Relaxed structures from a DFT study of these cases:
- the reaction Mg* + THF(g) → Mg(THF)* at a top Mg atom (originally bonded to 5 Cl) on MgCl2(10-14)
- the reaction Mg(THF)* + 2 Cl* → Mg vacancy + MgCl2(THF)(g) at a top Mg atom (originally bonded to 5 Cl) on MgCl2(10-14)
- the reaction Mg* + 2 Cl* → Mg vacancy + MgCl2(g) at a top Mg atom (originally bonded to 5 Cl) on MgCl2(10-14)
- the reaction Mg* + 2 Cl* + THF(g) → Mg vacancy + MgCl2(THF)(g) at a top Mg atom (originally bonded to 5 Cl) on MgCl2(10-14)
- the etch reaction MgCl2(s) + THF(g) → MgCl2(THF)(g) of bulk MgCl2 (R-3m)
- a top Mg atom (originally bonded to 5 Cl) carrying 1 THF on MgCl2(10-14)

They can include metastable forms and reference structures, such as a clean host or a free molecule. Learned potentials proposed many of the starting structures, and made any amorphous part.

A slab (C4Cl48H8Mg24O), relaxed in r2SCAN+rVV10 with the first 18 atoms held:
85
Lattice="13.0282 0 0 -5.1109 11.9838 0 0 0 27.5" pbc="T T F"
Cl 9.892 1.832 6.002
Cl 6.869 3.83 6.003
Cl 3.846 5.826 6.003
Cl 0.823 7.823 6.002
Cl -2.2 9.82 6
Cl 7.805 11.818 6
Cl 5.068 1.102 6.438
Cl 2.045 3.099 6.439
Cl -0.978 5.096 6.438
Cl 9.027 7.093 6.437
Cl 6.004 9.091 6.437
Cl 2.981 11.088 6.437
Mg 7.574 1.609 6.532
Mg 4.551 3.606 6.533
Mg 1.528 5.603 6.533
Mg -1.496 7.6 6.531
Mg 8.51 9.597 6.531
Mg 5.486 11.595 6.531
Mg 4.963 0.939 8.918
Mg 1.928 2.927 8.919
Mg -1.091 4.926 8.926
Mg 8.915 6.919 8.918
Mg 5.896 8.931 8.917
Mg 2.875 10.929 8.921
Cl 2.512 0.507 8.964
Cl 7.436 1.393 8.96
Cl -0.527 2.505 8.986
Cl 4.404 3.387 8.957
Cl 9.49 4.494 8.987
Cl 1.38 5.381 8.958
Cl 6.46 6.507 8.963
Cl -1.642 7.378 8.957
Cl 3.443 8.505 8.968
Cl 8.367 9.377 8.955
Cl 0.423 10.5 8.968
Cl 5.344 11.383 8.96
Cl 4.898 0.84 11.436
Cl 1.875 2.833 11.431
Cl 6.939 3.97 11.424
Cl -1.146 4.841 11.449
Cl 3.918 5.961 11.44
Cl 8.85 6.835 11.429
Cl 0.907 7.949 11.445
Cl 5.831 8.833 11.434
Cl -2.104 9.939 11.439
Cl 2.808 10.828 11.438
Cl 7.907 11.935 11.426
Mg 2.45 0.415 11.478
Mg -0.594 2.407 11.508
Mg 9.427 4.397 11.51
Mg 6.4 6.415 11.476
Mg 3.381 8.415 11.482
Mg 0.365 10.407 11.482
Cl 9.989 1.977 11.619
Mg 6.792 3.737 13.833
Mg 7.75 11.703 13.836
Mg 3.776 5.735 13.856
Mg 0.764 7.729 13.86
Mg -2.254 9.715 13.855
Cl 2.354 0.221 13.966
Cl -0.57 2.226 13.981
Cl 9.247 4.353 13.982
Cl 6.26 6.252 13.964
Cl 3.259 8.238 13.974
Cl 0.248 10.224 13.975
Mg 9.896 1.826 14.183
Cl 7.48 1.52 14.321
Cl 5.445 11.465 14.335
Cl 4.477 3.52 14.415
Cl 1.462 5.514 14.433
Cl -1.549 7.498 14.426
Cl 8.463 9.488 14.41
O 10.117 2.172 16.19
H 10.866 4.099 16.255
H -1.043 2.832 16.809
C 10.95 3.179 16.833
H 9.535 0.34 16.951
H 8.349 1.653 17.133
C 9.407 1.393 17.199
C 10.413 3.264 18.246
H 9.531 3.909 18.28
C 10.025 1.811 18.52
H 10.916 1.216 18.733
H 11.154 3.653 18.944
H 9.328 1.697 19.349

A slab (C4Cl48H8Mg24O), relaxed in r2SCAN+rVV10 with the first 18 atoms held:
85
Lattice="13.0282 0 0 -5.1109 11.9838 0 0 0 27.5" pbc="T T F"
Cl 9.892 1.832 6.002
Cl 6.869 3.83 6.003
Cl 3.846 5.826 6.003
Cl 0.823 7.823 6.002
Cl -2.2 9.82 6
Cl 7.805 11.818 6
Cl 5.068 1.102 6.438
Cl 2.045 3.099 6.439
Cl -0.978 5.096 6.438
Cl 9.027 7.093 6.437
Cl 6.004 9.091 6.437
Cl 2.981 11.088 6.437
Mg 7.574 1.609 6.532
Mg 4.551 3.606 6.533
Mg 1.528 5.603 6.533
Mg -1.496 7.6 6.531
Mg 8.51 9.597 6.531
Mg 5.486 11.595 6.531
Mg 4.965 0.942 8.919
Mg 1.927 2.927 8.918
Mg -1.091 4.927 8.923
Mg 8.915 6.919 8.918
Mg 5.897 8.933 8.918
Mg 2.877 10.932 8.923
Cl 2.514 0.507 8.966
Cl 7.438 1.396 8.961
Cl -0.531 2.503 8.983
Cl 4.405 3.388 8.956
Cl 9.49 4.491 8.984
Cl 1.381 5.382 8.956
Cl 6.459 6.509 8.964
Cl -1.641 7.38 8.955
Cl 3.443 8.509 8.972
Cl 8.368 9.378 8.955
Cl 0.426 10.502 8.973
Cl 5.346 11.386 8.96
Cl 4.902 0.846 11.438
Cl 1.875 2.837 11.423
Cl 6.943 3.97 11.428
Cl -1.143 4.847 11.436
Cl 3.923 5.968 11.445
Cl 8.853 6.835 11.423
Cl 5.834 8.839 11.437
Cl -2.1 9.946 11.447
Cl 2.813 10.834 11.442
Cl 7.905 11.94 11.435
Mg 2.452 0.422 11.478
Mg -0.604 2.411 11.502
Mg 9.434 4.388 11.503
Mg 6.405 6.419 11.477
Cl 0.91 7.954 11.459
Mg 3.384 8.42 11.485
Mg 0.369 10.412 11.485
Cl 9.988 1.975 11.673
Mg 6.796 3.76 13.833
Mg 7.776 11.726 13.844
Mg 3.779 5.749 13.863
Mg 0.776 7.75 13.879
Mg -2.244 9.726 13.865
Cl 2.362 0.237 13.973
Cl -0.536 2.278 13.964
Cl 9.276 4.396 13.967
Cl 6.27 6.261 13.97
Cl 3.271 8.25 13.977
Cl 0.256 10.241 13.978
Mg 9.928 1.884 14.306
Cl 4.475 3.529 14.393
Cl 8.471 9.496 14.394
Cl 7.519 1.597 14.465
Cl 1.468 5.533 14.457
Cl -1.534 7.515 14.461
Cl 5.508 11.547 14.489
O 10.168 2.282 16.335
H 12.101 1.578 16.482
H 8.61 3.624 16.469
H -0.584 3.96 16.553
H 10.458 5.148 16.673
C 11.401 2.149 17.083
C 9.437 3.283 17.084
C -1.208 3.586 17.366
C 10.475 4.352 17.417
H 11.17 1.596 18
H 9.042 2.796 17.981
H -0.64 3.662 18.293
H 10.282 4.795 18.394

A molecule (C4Cl2H8MgO), relaxed in r2SCAN+rVV10:
16
C4Cl2H8MgO
Mg 1.396 0.855 -2.111
Cl 3.523 0.582 -1.573
Cl -0.082 1.176 -3.724
O 0.353 0.604 -0.429
C -1.092 0.521 -0.305
C -1.335 -0.742 0.517
C 0.006 -0.99 1.254
C 0.874 0.198 0.863
H -1.498 0.509 -1.314
H -1.428 1.421 0.217
H -2.166 -0.601 1.206
H -1.579 -1.584 -0.13
H 0.462 -1.919 0.915
H -0.115 -1.052 2.334
H 0.751 1.041 1.549
H 1.932 -0.017 0.729

A molecule (C4Cl2H8MgO), relaxed in r2SCAN+rVV10:
16
C4Cl2H8MgO
Mg -1.39 1.611 -1.625
Cl -3.397 0.702 -1.813
Cl 0.072 3.048 -2.454
O -0.468 0.653 -0.138
C 0.926 0.785 0.245
C 1.428 -0.646 0.229
C 0.204 -1.469 0.691
C -0.977 -0.495 0.598
H 1.394 1.457 -0.471
H 0.959 1.224 1.247
H 1.718 -0.924 -0.784
H 2.294 -0.78 0.876
H 0.321 -1.825 1.714
H 0.053 -2.338 0.053
H -1.294 -0.14 1.581
H -1.842 -0.861 0.05
